Relaxed structures from a DFT study of one Ti atom on free-standing monolayer 1H-MoS2 with Nb in place of one Mo

They can include metastable forms and reference structures, such as a clean host or a free molecule. Learned potentials proposed many of the starting structures, and made any amorphous part.

A slab (Mo26NbS54Ti, net moment 1 μB), relaxed in r2SCAN+rVV10:
82
Lattice="14.2758 8.2421 0 -14.2758 8.2421 0 0 0 17" pbc="T T F"
S -3.18 1.835 6.198
S 3.178 1.835 6.199
S -0.001 1.861 6.204
S -7.933 4.58 6.186
S -4.761 4.578 6.188
S -1.591 4.586 6.193
S 1.589 4.585 6.193
S 4.759 4.577 6.189
S 7.931 4.58 6.186
S -12.665 7.312 6.204
S -9.511 7.326 6.193
S -6.343 7.324 6.181
S -3.173 7.33 6.181
S -0.001 7.325 6.186
S 3.171 7.329 6.181
S 6.34 7.324 6.181
S 9.508 7.326 6.193
S 12.663 7.312 6.204
S -7.932 10.075 6.188
S -4.763 10.073 6.182
S -1.586 10.073 6.188
S 1.584 10.073 6.188
S 4.761 10.072 6.181
S 7.929 10.075 6.188
S -3.177 12.815 6.193
S -0.001 12.814 6.198
S 3.175 12.815 6.193
Mo -9.513 5.492 7.749
Mo -6.346 5.496 7.742
Mo -3.179 5.506 7.743
Mo -0.001 5.501 7.749
Mo 3.177 5.506 7.743
Mo 6.344 5.495 7.742
Mo 9.511 5.492 7.749
Mo -7.919 8.241 7.743
Mo -4.759 8.242 7.739
Mo -1.588 8.242 7.742
Mo 1.586 8.242 7.741
Mo 4.757 8.242 7.738
Mo 7.917 8.241 7.743
Mo -6.345 10.989 7.742
Mo -3.18 10.98 7.743
Mo 3.178 10.979 7.743
Mo 6.343 10.989 7.741
Nb -0.001 0 7.775
Mo -4.766 2.751 7.752
Mo -1.617 2.764 7.759
Mo 1.614 2.764 7.76
Mo 4.764 2.751 7.753
Mo -11.075 8.259 7.76
Mo 11.073 8.259 7.76
Mo -0.001 10.983 7.752
Mo -1.587 13.704 7.76
Mo 1.585 13.703 7.759
S -3.19 1.841 9.318
S 3.188 1.841 9.318
S -7.928 4.576 9.3
S -4.764 4.588 9.301
S -1.601 4.605 9.304
S 1.599 4.605 9.305
S 4.762 4.587 9.302
S 7.925 4.576 9.301
S -9.489 7.325 9.305
S -6.338 7.325 9.298
S -3.176 7.334 9.298
S -0.001 7.332 9.3
S 3.174 7.333 9.298
S 6.336 7.325 9.298
S 9.486 7.326 9.305
S -7.922 10.073 9.302
S -4.764 10.068 9.299
S -1.592 10.066 9.301
S 1.59 10.065 9.301
S 4.762 10.068 9.298
S 7.92 10.073 9.301
S -3.189 12.796 9.305
S -0.001 12.802 9.318
S 3.187 12.796 9.305
S -0.002 1.923 9.368
S 12.611 7.282 9.368
S 1.663 15.522 9.367
Ti 0 0.001 10.819

A slab (Mo26NbS54Ti, net moment 1 μB), relaxed in r2SCAN+rVV10:
82
Lattice="14.2758 8.2421 0 -14.2758 8.2421 0 0 0 17" pbc="T T F"
S -7.937 4.582 6.335
S 4.766 4.585 6.339
S 7.943 4.588 6.35
S -9.525 7.332 6.346
S -6.347 7.326 6.33
S -3.17 7.308 6.349
S -0.002 7.31 6.35
S 3.178 7.332 6.332
S 6.361 7.332 6.349
S -7.929 10.077 6.332
S -4.761 10.065 6.332
S -1.588 10.063 6.339
S 1.584 10.07 6.332
S 4.758 10.075 6.33
S 3.163 12.824 6.346
S 3.17 1.832 6.366
S -1.587 4.545 6.418
S -4.755 4.58 6.36
S 1.587 4.59 6.361
S -12.691 7.327 6.395
S 9.545 7.343 6.419
S 7.931 10.069 6.36
S -3.182 12.814 6.361
S -0.002 12.822 6.366
S -3.159 1.823 6.475
S -0.018 1.86 6.451
S 12.655 7.327 6.451
Mo -4.807 2.775 7.935
Mo 1.633 2.79 7.937
Mo -9.517 5.494 7.897
Mo -6.356 5.505 7.896
Mo -3.18 5.504 7.933
Mo 0.009 5.505 7.933
Mo 3.186 5.513 7.899
Mo 6.348 5.497 7.901
Mo -11.08 8.244 7.931
Mo -7.926 8.243 7.89
Mo -4.763 8.238 7.891
Mo -1.587 8.237 7.901
Mo 1.59 8.242 7.892
Mo 4.76 8.247 7.891
Mo 7.919 8.243 7.933
Mo -9.502 10.995 7.899
Mo -6.344 10.985 7.892
Mo -3.182 10.968 7.899
Mo 0.002 10.973 7.899
Mo 3.173 10.983 7.89
Mo 6.33 10.993 7.896
Mo -4.764 13.723 7.933
Mo -1.6 13.674 7.937
Mo 1.596 13.715 7.931
Mo -1.598 2.765 8.031
Nb -14.267 8.236 8.026
Mo 11.081 8.242 8.031
S -6.35 7.334 9.449
S -7.921 10.072 9.449
S 1.593 10.065 9.449
S 4.749 10.073 9.449
S -7.94 4.584 9.452
S -4.798 4.621 9.477
S -1.589 4.64 9.519
S 1.628 4.63 9.481
S 4.768 4.586 9.454
S -12.607 7.278 9.535
S -9.488 7.32 9.462
S -3.18 7.346 9.465
S 0.008 7.348 9.465
S 3.18 7.342 9.451
S 6.324 7.323 9.465
S 9.462 7.297 9.519
S -11.051 10.085 9.475
S -4.769 10.059 9.451
S -1.588 10.061 9.454
S 7.875 10.086 9.477
S -6.36 12.803 9.465
S -3.197 12.759 9.481
S 0.016 12.769 9.475
S 3.191 12.798 9.462
S -3.334 1.924 9.619
S 0.151 1.94 9.635
S -1.605 15.382 9.635
Ti -1.607 0.927 10.67

A slab (Mo26NbS54Ti, net moment 1 μB), relaxed in r2SCAN+rVV10:
82
Lattice="14.2758 8.2421 0 -14.2758 8.2421 0 0 0 17" pbc="T T F"
S 3.167 1.835 6.224
S -0.003 1.878 6.224
S -7.92 4.58 6.218
S -4.753 4.577 6.234
S -1.587 4.594 6.236
S 1.603 4.589 6.206
S 4.758 4.577 6.206
S -12.658 7.31 6.196
S -9.51 7.325 6.215
S -6.344 7.316 6.218
S -3.175 7.326 6.215
S 0.007 7.34 6.198
S 3.18 7.333 6.2
S 6.345 7.324 6.202
S 9.5 7.311 6.2
S -7.937 10.065 6.209
S -4.767 10.064 6.203
S -1.587 10.072 6.201
S 1.594 10.082 6.198
S 4.769 10.077 6.203
S 7.935 10.076 6.218
S 11.095 10.067 6.239
S -6.354 12.809 6.199
S -3.181 12.806 6.199
S 0.003 12.821 6.206
S 3.186 12.818 6.205
S -1.617 15.54 6.187
Mo 4.761 2.748 7.768
Mo -1.608 2.767 7.777
Mo 1.602 2.787 7.782
Mo -9.51 5.492 7.771
Mo -6.342 5.493 7.786
Mo -3.176 5.517 7.796
Mo 0.029 5.521 7.756
Mo 3.182 5.509 7.765
Mo 6.343 5.491 7.759
Mo -11.088 8.241 7.775
Mo -7.927 8.237 7.771
Mo -4.762 8.244 7.77
Mo -1.584 8.248 7.762
Mo 4.763 8.245 7.759
Mo 7.924 8.233 7.764
Mo 11.078 8.206 7.764
Mo 1.595 8.255 7.755
Mo -6.351 10.982 7.761
Mo -3.18 10.98 7.757
Mo 0.002 10.988 7.756
Mo 3.182 10.988 7.759
Mo 6.345 10.988 7.77
Mo 9.506 10.988 7.794
Mo -4.77 13.719 7.757
Mo -1.599 13.712 7.762
Mo 1.598 13.719 7.764
Nb -0.006 16.466 7.777
S -4.76 4.583 9.348
S 1.605 4.614 9.332
S 4.764 4.583 9.32
S -9.508 7.323 9.33
S -6.345 7.331 9.333
S 3.179 7.341 9.316
S 6.34 7.32 9.318
S 9.493 7.296 9.32
S -3.174 7.359 9.333
S 0.015 7.352 9.316
S 11.065 10.015 9.345
S -11.093 10.077 9.326
S -7.93 10.072 9.323
S -4.764 10.076 9.32
S -1.584 10.078 9.314
S 1.591 10.08 9.313
S 4.758 10.07 9.32
S 7.91 10.061 9.331
S -6.352 12.811 9.316
S -3.185 12.801 9.316
S 0.001 12.812 9.313
S 3.18 12.81 9.322
S 6.341 12.816 9.332
S -1.629 15.524 9.345
S 1.623 15.535 9.347
S 0.003 1.856 9.372
S -1.567 4.67 9.38
Ti -1.689 2.803 10.813

A slab (Mo26NbS54Ti, net moment 3 μB), relaxed in r2SCAN+rVV10:
82
Lattice="14.2758 8.2421 0 -14.2758 8.2421 0 0 0 17" pbc="T T F"
S -4.764 4.579 6.332
S -1.589 4.569 6.345
S 1.586 4.569 6.345
S 4.761 4.579 6.332
S 7.944 4.586 6.349
S -6.338 7.328 6.331
S -3.172 7.325 6.329
S -0.002 7.32 6.334
S 3.169 7.325 6.329
S 6.335 7.328 6.331
S -7.923 10.078 6.339
S -4.746 10.086 6.348
S 4.743 10.086 6.348
S 7.919 10.078 6.339
S 6.329 12.828 6.349
S -0.002 1.83 6.394
S 3.17 1.83 6.365
S -9.509 7.322 6.36
S 9.505 7.322 6.36
S -1.591 10.077 6.36
S 1.588 10.077 6.36
S 11.102 10.072 6.365
S -3.145 12.837 6.418
S 3.142 12.837 6.418
S -0.002 12.837 6.475
S -1.605 15.539 6.451
S 1.601 15.539 6.451
Mo -4.773 2.758 7.898
Mo -1.602 2.767 7.93
Mo 1.598 2.767 7.93
Mo 4.77 2.758 7.898
Mo -9.505 5.497 7.933
Mo -6.344 5.498 7.891
Mo -3.178 5.499 7.889
Mo -0.002 5.495 7.896
Mo 3.175 5.499 7.889
Mo 6.341 5.498 7.891
Mo 9.502 5.497 7.933
Mo -7.909 8.245 7.898
Mo -4.755 8.241 7.891
Mo -1.591 8.228 7.895
Mo 1.588 8.228 7.895
Mo 4.751 8.241 7.891
Mo 7.906 8.245 7.898
Mo -11.044 8.262 7.937
Mo 11.041 8.262 7.937
Mo -0.002 10.934 7.936
Mo -6.342 10.992 7.9
Mo -3.178 10.979 7.933
Mo 3.175 10.979 7.933
Mo 6.339 10.992 7.9
Nb -0.002 0.01 8.026
Mo -1.598 13.719 8.031
Mo 1.595 13.719 8.031
S -4.764 4.589 9.448
S 4.761 4.589 9.448
S -3.178 7.319 9.449
S 3.175 7.319 9.449
S -3.211 1.872 9.475
S -0.002 1.928 9.535
S 3.207 1.872 9.475
S -7.91 4.575 9.464
S -1.598 4.607 9.461
S 1.595 4.607 9.461
S 7.906 4.575 9.464
S -9.453 7.337 9.48
S -6.329 7.325 9.45
S -0.002 7.316 9.451
S 6.325 7.325 9.45
S 9.45 7.337 9.48
S -1.605 10.019 9.478
S 1.602 10.019 9.478
S -7.921 10.079 9.454
S -4.774 10.057 9.464
S 4.77 10.057 9.464
S 7.918 10.079 9.454
S -3.227 12.789 9.519
S 3.223 12.789 9.519
S -12.521 7.404 9.634
S 12.518 7.404 9.634
S -0.002 12.635 9.62
Ti -0.001 14.629 10.671

A slab (Mo26NbS54Ti, net moment 1 μB), relaxed in r2SCAN+rVV10:
82
Lattice="14.2758 8.2421 0 -14.2758 8.2421 0 0 0 17" pbc="T T F"
S 3.183 1.838 6.339
S -0.003 1.871 6.338
S -4.754 4.554 6.347
S -1.591 4.569 6.345
S 1.594 4.593 6.327
S 4.775 4.589 6.348
S -9.502 7.327 6.327
S -6.339 7.315 6.327
S -3.173 7.317 6.333
S -0.003 7.327 6.328
S 3.165 7.337 6.327
S -7.915 10.084 6.348
S 1.566 10.091 6.347
S 4.749 10.079 6.333
S 3.161 12.823 6.345
S 6.343 12.819 6.328
S 1.618 15.547 6.338
S 7.965 4.599 6.421
S 6.339 7.323 6.357
S 11.105 10.025 6.426
S -4.765 10.072 6.357
S -1.589 10.077 6.358
S 7.932 10.071 6.358
S -0.042 12.848 6.426
S 9.521 7.313 6.474
S 12.632 7.294 6.459
S -3.182 12.833 6.474
Nb 0.046 0.027 7.934
Mo -1.586 2.769 7.931
Mo 1.606 2.776 7.895
Mo 4.765 2.751 7.898
Mo -9.511 5.496 7.888
Mo -6.345 5.488 7.888
Mo -3.173 5.493 7.897
Mo 0.003 5.501 7.888
Mo 3.172 5.51 7.888
Mo 6.333 5.5 7.932
Mo -11.069 8.246 7.895
Mo -7.919 8.235 7.888
Mo -4.762 8.222 7.894
Mo -1.585 8.228 7.894
Mo 1.579 8.247 7.888
Mo 4.739 8.25 7.894
Mo 7.875 8.266 7.933
Mo -3.181 10.93 7.933
Mo -6.347 10.978 7.932
Mo -0.006 10.983 7.931
Mo 3.17 10.991 7.897
Mo 6.332 10.998 7.894
Mo 9.508 10.989 7.931
Mo 1.604 13.728 7.931
Mo 9.509 5.491 8.035
Mo 11.083 8.238 8.038
Mo -1.601 13.723 8.039
S 3.184 1.839 9.447
S -7.934 4.586 9.447
S 1.595 4.602 9.447
S -9.493 7.324 9.447
S -6.346 7.309 9.447
S 0.004 7.321 9.447
S 3.156 7.334 9.447
S -3.172 1.885 9.514
S 0.037 1.914 9.495
S 7.878 4.549 9.517
S -4.764 4.593 9.46
S -1.581 4.608 9.463
S 4.736 4.578 9.461
S -12.6 7.319 9.495
S -3.173 7.314 9.451
S 6.282 7.339 9.478
S -4.78 10.014 9.478
S -1.574 10.019 9.477
S -7.944 10.055 9.461
S 1.595 10.063 9.461
S 4.747 10.08 9.451
S 7.889 10.112 9.477
S 0.046 12.795 9.514
S 3.2 12.812 9.463
S 9.35 7.417 9.626
S 12.828 7.407 9.64
S -3.179 12.632 9.626
Ti 11.085 6.401 10.672

A slab (Mo26NbS54Ti, net moment 3 μB), relaxed in r2SCAN+rVV10:
82
Lattice="14.2758 8.2421 0 -14.2758 8.2421 0 0 0 17" pbc="T T F"
S 12.661 7.599 6.787
S -4.985 9.97 6.844
S 1.821 9.971 6.845
S -3.186 1.949 6.936
S 3.142 1.86 6.945
S 0.013 1.988 6.911
S -7.917 4.58 6.934
S -4.758 4.633 6.936
S 1.598 4.644 6.935
S 4.755 4.583 6.935
S 7.892 4.585 6.948
S -1.585 4.657 6.941
S -9.519 7.327 6.939
S -6.396 7.299 6.935
S 3.24 7.306 6.935
S 6.37 7.332 6.941
S -12.643 7.355 6.925
S -3.179 7.365 6.946
S 0.017 7.367 6.947
S 9.51 7.37 6.945
S -8.02 10.068 6.935
S 4.857 10.068 6.933
S 7.966 10.103 6.938
S -3.277 12.772 6.943
S 0.105 12.77 6.943
S 3.219 12.823 6.949
S -1.584 10.133 6.983
Nb 0.058 0.144 8.5
Mo -4.755 2.824 8.5
Mo -1.594 2.844 8.5
Mo 1.587 2.839 8.5
Mo 4.716 2.762 8.5
Mo -9.488 5.495 8.5
Mo -6.358 5.498 8.5
Mo 3.198 5.507 8.5
Mo 6.329 5.499 8.5
Mo 9.453 5.548 8.5
Mo -3.18 5.551 8.5
Mo 0.016 5.552 8.5
Mo -7.963 8.24 8.5
Mo -4.835 8.216 8.5
Mo 1.675 8.218 8.501
Mo 4.809 8.244 8.5
Mo -11.088 8.263 8.5
Mo -1.583 8.255 8.501
Mo 7.943 8.271 8.5
Mo 11.055 8.383 8.5
Mo -3.605 10.793 8.5
Mo 0.438 10.793 8.501
Mo -6.451 10.962 8.5
Mo 3.29 10.958 8.501
Mo 6.396 11.002 8.5
Mo -1.584 12.076 8.5
Mo 1.654 13.783 8.5
Ti -1.589 14.398 8.5
S -1.584 10.133 10.018
S -3.186 1.949 10.064
S 3.142 1.86 10.055
S 0.013 1.987 10.089
S -7.917 4.58 10.066
S -4.758 4.633 10.065
S 1.598 4.643 10.066
S 4.756 4.583 10.066
S 7.892 4.585 10.053
S -1.585 4.657 10.059
S -9.519 7.327 10.062
S -6.396 7.299 10.065
S 3.24 7.306 10.066
S 6.37 7.332 10.06
S -12.643 7.355 10.076
S -3.18 7.365 10.055
S 0.017 7.367 10.054
S 9.51 7.37 10.055
S -8.02 10.068 10.065
S 4.857 10.068 10.068
S 7.966 10.103 10.062
S -3.277 12.772 10.058
S 0.105 12.77 10.058
S 3.219 12.823 10.052
S 12.661 7.598 10.213
S -4.985 9.97 10.157
S 1.822 9.971 10.156

A slab (Mo26NbS54Ti, net moment 3 μB), relaxed in r2SCAN+rVV10:
82
Lattice="14.2758 8.2421 0 -14.2758 8.2421 0 0 0 17" pbc="T T F"
S -3.177 1.84 6.206
S 3.172 1.831 6.215
S 0.002 1.871 6.192
S -7.927 4.584 6.199
S -4.758 4.586 6.198
S -1.59 4.592 6.2
S 1.586 4.592 6.2
S 4.752 4.58 6.2
S 7.921 4.581 6.206
S -12.653 7.309 6.207
S -9.508 7.332 6.21
S -6.342 7.331 6.202
S -3.173 7.335 6.203
S -0.006 7.335 6.202
S 3.168 7.333 6.195
S 6.334 7.328 6.196
S 9.495 7.328 6.198
S 12.654 7.317 6.212
S -7.93 10.077 6.208
S -4.76 10.077 6.211
S -1.591 10.077 6.212
S 1.584 10.078 6.204
S 4.756 10.08 6.197
S 7.926 10.077 6.197
S -3.183 12.819 6.231
S 0.004 12.826 6.244
S 3.18 12.824 6.211
Nb 0.012 0.015 7.782
Mo -4.766 2.757 7.755
Mo -1.597 2.77 7.763
Mo 1.594 2.772 7.764
Mo 4.759 2.753 7.763
Mo -9.503 5.497 7.764
Mo -6.341 5.499 7.756
Mo -3.174 5.505 7.757
Mo -0.002 5.505 7.758
Mo 3.17 5.507 7.755
Mo 6.332 5.499 7.758
Mo 9.49 5.512 7.766
Mo -11.081 8.246 7.777
Mo -7.922 8.244 7.764
Mo -4.76 8.243 7.763
Mo -1.589 8.244 7.767
Mo 1.587 8.244 7.757
Mo 4.753 8.248 7.753
Mo 7.913 8.246 7.758
Mo 11.057 8.255 7.763
Mo -6.348 10.994 7.766
Mo -3.174 10.974 7.777
Mo 0.005 10.972 7.773
Mo 3.179 10.989 7.762
Mo 6.344 10.993 7.754
Mo -1.593 13.732 7.77
Mo 1.615 13.726 7.791
S 3.175 1.844 9.321
S -3.186 1.853 9.313
S 0.002 1.895 9.345
S -7.919 4.578 9.315
S -4.759 4.585 9.313
S -1.591 4.596 9.316
S 1.588 4.6 9.317
S 4.75 4.586 9.315
S 7.907 4.585 9.32
S -9.495 7.327 9.326
S -6.341 7.324 9.319
S -3.176 7.326 9.32
S 0.002 7.329 9.317
S 3.172 7.332 9.313
S 6.328 7.331 9.313
S 9.483 7.34 9.324
S -7.932 10.078 9.32
S -4.77 10.064 9.325
S -1.585 10.063 9.331
S 1.602 10.06 9.321
S 4.763 10.074 9.314
S 7.923 10.081 9.311
S -3.205 12.817 9.336
S 3.21 12.809 9.329
S -12.644 7.316 9.36
S 12.634 7.358 9.362
S 0.073 12.772 9.39
Ti -1.562 13.727 10.808

A slab (Mo26NbS54Ti, net moment 3 μB), relaxed in r2SCAN+rVV10:
82
Lattice="14.2758 8.2421 0 -14.2758 8.2421 0 0 0 17" pbc="T T F"
S 12.653 7.57 6.228
S 0.223 12.717 6.206
S 0.038 1.968 6.422
S -7.879 4.562 6.443
S -9.455 7.344 6.421
S -6.344 7.292 6.444
S -12.584 7.391 6.355
S -4.854 10.03 6.414
S -1.556 9.998 6.406
S 1.627 10.029 6.43
S 3.283 12.814 6.376
S -3.182 1.875 6.491
S 3.205 1.89 6.463
S -4.729 4.575 6.481
S -1.569 4.608 6.487
S 1.603 4.63 6.488
S 4.769 4.607 6.506
S -3.145 7.309 6.483
S -0.008 7.321 6.49
S 3.186 7.334 6.487
S 6.352 7.324 6.527
S -7.915 10.109 6.498
S 4.792 10.059 6.457
S 7.951 10.062 6.498
S 7.979 4.626 6.627
S 9.491 7.27 6.601
S -3.114 12.854 7.121
Ti -1.155 14.005 7.499
Nb 0.076 0.08 7.945
Mo 1.695 13.768 7.878
Mo -1.573 2.785 8.035
Mo 1.614 2.802 8.03
Mo 4.765 2.767 8.048
Mo -9.465 5.5 7.975
Mo -6.327 5.484 8.021
Mo -3.155 5.498 8.048
Mo -7.907 8.234 8.011
Mo -4.782 8.194 8.007
Mo 1.592 8.249 8.031
Mo -11.039 8.266 7.974
Mo -1.575 8.254 8.047
Mo 11.076 8.283 8.032
Mo -3.19 10.704 7.963
Mo 0.036 10.95 7.956
Mo 3.196 11.001 7.978
Mo 6.356 10.999 8.024
Mo -4.749 2.767 8.053
Mo 0.011 5.513 8.058
Mo 3.173 5.523 8.058
Mo 6.309 5.502 8.101
Mo 4.756 8.26 8.051
Mo 7.916 8.269 8.092
Mo -6.346 10.977 8.089
Mo 9.413 5.551 8.333
Mo -2.252 12.603 9.398
S -1.571 15.448 9.446
S -12.614 7.325 9.507
S -9.491 7.321 9.547
S 1.607 10.102 9.543
S 0.104 12.838 9.46
S 3.201 12.851 9.506
S -3.141 1.853 9.594
S 0.029 1.872 9.596
S -7.924 4.589 9.569
S -4.749 4.591 9.604
S -1.574 4.591 9.611
S 1.596 4.602 9.614
S 4.717 4.579 9.632
S -6.347 7.301 9.581
S -3.175 7.33 9.586
S 0.006 7.352 9.606
S 3.165 7.357 9.609
S 6.309 7.358 9.641
S -7.947 10.039 9.601
S -4.768 9.987 9.59
S -11.093 10.068 9.572
S 4.75 10.112 9.576
S 7.92 10.124 9.614
S 7.775 4.528 9.713
S 9.508 7.494 9.695
S -1.558 10.219 9.691
S -3.841 13.156 10.794

A slab (Mo26NbS54Ti, net moment 3 μB), relaxed in r2SCAN+rVV10:
82
Lattice="14.2758 8.2421 0 -14.2758 8.2421 0 0 0 17" pbc="T T F"
S -3.186 2.081 6.838
S 7.731 4.464 6.842
S 0.209 12.685 6.838
S 3.137 1.812 6.947
S -0.013 1.893 6.926
S 4.684 4.547 6.936
S -7.907 4.58 6.935
S 1.565 4.593 6.935
S -4.775 4.668 6.935
S -1.579 4.668 6.938
S -9.516 7.302 6.935
S -6.358 7.346 6.935
S 0.013 7.347 6.935
S 3.182 7.306 6.935
S 6.324 7.305 6.948
S 12.698 7.331 6.914
S -3.174 7.366 6.94
S -7.997 10.025 6.936
S 1.655 10.016 6.935
S -4.789 10.067 6.948
S -1.571 10.068 6.948
S 4.791 10.053 6.94
S 7.933 10.091 6.948
S 3.252 12.784 6.938
S 1.633 15.528 6.926
S 9.476 7.322 6.97
S -3.196 12.789 6.969
Nb 0.044 0.026 8.5
Mo 4.71 2.72 8.5
Mo 1.57 2.774 8.5
Mo -4.771 2.859 8.5
Mo -1.601 2.856 8.5
Mo 9.134 5.273 8.5
Mo 6.257 5.441 8.5
Mo -9.477 5.479 8.5
Mo -6.352 5.534 8.5
Mo 0.006 5.538 8.5
Mo 3.14 5.487 8.5
Mo -3.176 5.556 8.5
Ti 11.164 6.447 8.501
Mo -11.089 8.216 8.5
Mo -7.955 8.219 8.5
Mo 1.616 8.217 8.5
Mo 4.758 8.221 8.5
Mo -4.778 8.253 8.5
Mo -1.571 8.254 8.5
Mo 7.886 8.256 8.5
Mo 11.052 8.735 8.5
Mo -6.436 10.941 8.5
Mo -3.184 10.945 8.5
Mo 0.09 10.924 8.5
Mo 3.223 10.956 8.5
Mo 6.362 10.997 8.5
Mo -1.186 13.446 8.5
Mo 1.672 13.672 8.5
S 9.476 7.322 10.031
S -3.196 12.789 10.032
S 3.137 1.812 10.053
S -0.012 1.893 10.074
S 4.683 4.547 10.063
S -7.907 4.58 10.064
S 1.565 4.593 10.064
S -4.775 4.668 10.065
S -1.579 4.668 10.062
S -9.516 7.302 10.064
S -6.358 7.346 10.064
S 0.013 7.347 10.064
S 3.182 7.306 10.065
S 6.323 7.305 10.052
S 12.699 7.331 10.087
S -3.174 7.366 10.06
S -7.997 10.025 10.064
S 1.655 10.016 10.065
S -4.789 10.067 10.052
S -1.571 10.067 10.052
S 4.791 10.053 10.06
S 7.933 10.091 10.052
S 3.252 12.784 10.061
S 1.633 15.528 10.074
S -3.186 2.081 10.162
S 7.731 4.464 10.158
S 0.209 12.685 10.162

A slab (Mo26NbS54Ti, net moment 3 μB), relaxed in r2SCAN+rVV10:
82
Lattice="14.2758 8.2421 0 -14.2758 8.2421 0 0 0 17" pbc="T T F"
S 0.369 12.713 6.431
S -3.554 12.705 6.456
S -3.184 7.317 6.612
S 0.03 7.324 6.624
S -4.934 9.973 6.563
S 1.76 9.985 6.591
S -1.564 10.148 6.593
S -4.759 4.561 6.701
S -1.583 4.561 6.708
S 1.599 4.588 6.699
S 4.757 4.577 6.719
S 7.848 4.607 6.729
S -9.549 7.327 6.731
S -6.405 7.28 6.661
S 3.242 7.306 6.684
S -8.001 10.062 6.69
S 4.835 10.058 6.712
S 3.267 12.825 6.715
S 6.353 12.798 6.718
S -0.018 1.82 6.842
S 3.148 1.83 6.752
S 6.394 7.341 6.762
S -12.725 7.376 6.823
S 7.962 10.058 6.776
S 9.581 7.393 6.875
S 11.131 10.024 6.867
S -1.605 15.299 7.367
Mo -1.585 12.854 7.622
Mo -1.582 8.27 8.132
Mo -3.384 10.887 8.083
Mo 0.216 10.918 8.109
Mo -3.171 5.532 8.223
Mo 0.005 5.535 8.228
Mo -4.802 8.208 8.176
Mo 1.632 8.226 8.203
Mo -6.403 10.954 8.226
Mo 3.234 10.955 8.243
Mo -4.767 2.796 8.325
Mo 1.609 2.819 8.311
Mo 4.742 2.75 8.283
Mo -9.482 5.49 8.289
Mo -6.348 5.492 8.252
Mo 3.183 5.509 8.26
Mo 6.313 5.496 8.303
Mo 9.418 5.496 8.302
Mo -7.944 8.233 8.252
Mo 4.784 8.242 8.281
Mo -11.084 8.256 8.334
Mo 6.368 10.989 8.301
Mo 1.679 13.736 8.256
Mo -1.595 2.822 8.361
Mo 7.935 8.256 8.372
Nb 0.048 0.097 8.585
Mo 11.059 8.331 8.587
S -1.584 10.126 9.6
S -0.01 12.764 9.644
Ti -1.817 14.316 9.598
S -3.153 7.39 9.725
S -0.022 7.392 9.736
S -7.904 4.587 9.845
S 4.731 4.58 9.845
S -4.748 4.666 9.823
S -1.589 4.707 9.825
S 1.587 4.674 9.824
S -6.34 7.324 9.787
S 3.172 7.332 9.809
S -4.822 9.993 9.756
S 1.642 10.024 9.785
S -7.946 10.056 9.817
S 4.777 10.067 9.842
S -3.33 12.605 9.761
S -6.408 12.767 9.837
S 3.215 12.78 9.824
S 3.184 1.867 9.866
S -9.473 7.325 9.851
S 6.315 7.323 9.879
S 7.926 10.115 9.895
S -3.232 2.036 9.964
S 0.066 2.093 9.968
S -12.56 7.273 9.963
S 9.44 7.278 9.987
S 12.73 8.036 10.569

A slab (Mo26NbS54Ti, net moment 3 μB), relaxed in r2SCAN+rVV10:
82
Lattice="14.2758 8.2421 0 -14.2758 8.2421 0 0 0 17" pbc="T T F"
S 12.73 8.034 6.43
S -3.23 2.034 7.036
S 0.069 2.09 7.032
S -12.557 7.27 7.038
S 9.44 7.276 7.014
S 3.187 1.864 7.135
S 6.317 7.321 7.122
S 7.929 10.113 7.107
S -7.901 4.585 7.157
S 4.734 4.577 7.156
S -4.745 4.663 7.178
S -1.586 4.705 7.175
S 1.59 4.671 7.176
S -9.47 7.323 7.15
S -6.337 7.321 7.214
S 3.175 7.33 7.193
S -4.818 9.992 7.244
S 1.645 10.021 7.217
S -7.942 10.054 7.184
S 4.78 10.065 7.16
S -3.323 12.606 7.242
S -6.404 12.764 7.164
S 3.219 12.778 7.178
S -3.15 7.387 7.276
S -0.019 7.389 7.265
S -1.58 10.123 7.401
S -0.003 12.759 7.356
Ti -1.804 14.313 7.401
Nb 0.05 0.094 8.414
Mo 11.061 8.327 8.412
Mo -1.592 2.819 8.639
Mo 7.937 8.254 8.63
Mo 4.745 2.748 8.718
Mo -4.764 2.793 8.676
Mo 1.612 2.816 8.689
Mo -9.479 5.487 8.713
Mo -6.345 5.49 8.749
Mo 3.186 5.506 8.741
Mo 6.316 5.494 8.698
Mo 9.421 5.495 8.699
Mo -7.94 8.23 8.749
Mo 4.787 8.24 8.72
Mo -11.08 8.253 8.666
Mo 6.371 10.986 8.7
Mo 1.683 13.733 8.745
Mo -3.168 5.529 8.778
Mo 0.008 5.532 8.773
Mo -4.799 8.206 8.825
Mo 1.635 8.222 8.799
Mo -6.4 10.952 8.774
Mo 3.237 10.952 8.759
Mo -1.579 8.267 8.869
Mo -3.38 10.885 8.917
Mo 0.219 10.914 8.892
Mo -1.582 12.852 9.378
S -1.602 15.296 9.633
S 9.584 7.391 10.126
S 11.134 10.021 10.132
S -0.015 1.816 10.157
S 3.151 1.827 10.248
S 6.397 7.338 10.239
S -12.723 7.374 10.177
S 7.965 10.056 10.226
S -4.756 4.558 10.3
S -1.581 4.558 10.293
S 1.602 4.585 10.302
S 4.761 4.574 10.281
S 7.851 4.604 10.272
S -9.546 7.325 10.27
S -6.402 7.278 10.34
S 3.245 7.302 10.317
S -7.998 10.06 10.311
S 4.838 10.055 10.29
S 3.27 12.822 10.287
S 6.356 12.796 10.283
S -3.181 7.314 10.388
S 0.032 7.321 10.377
S -4.93 9.971 10.437
S 1.762 9.982 10.41
S -1.562 10.144 10.408
S -3.55 12.704 10.545
S 0.372 12.71 10.57
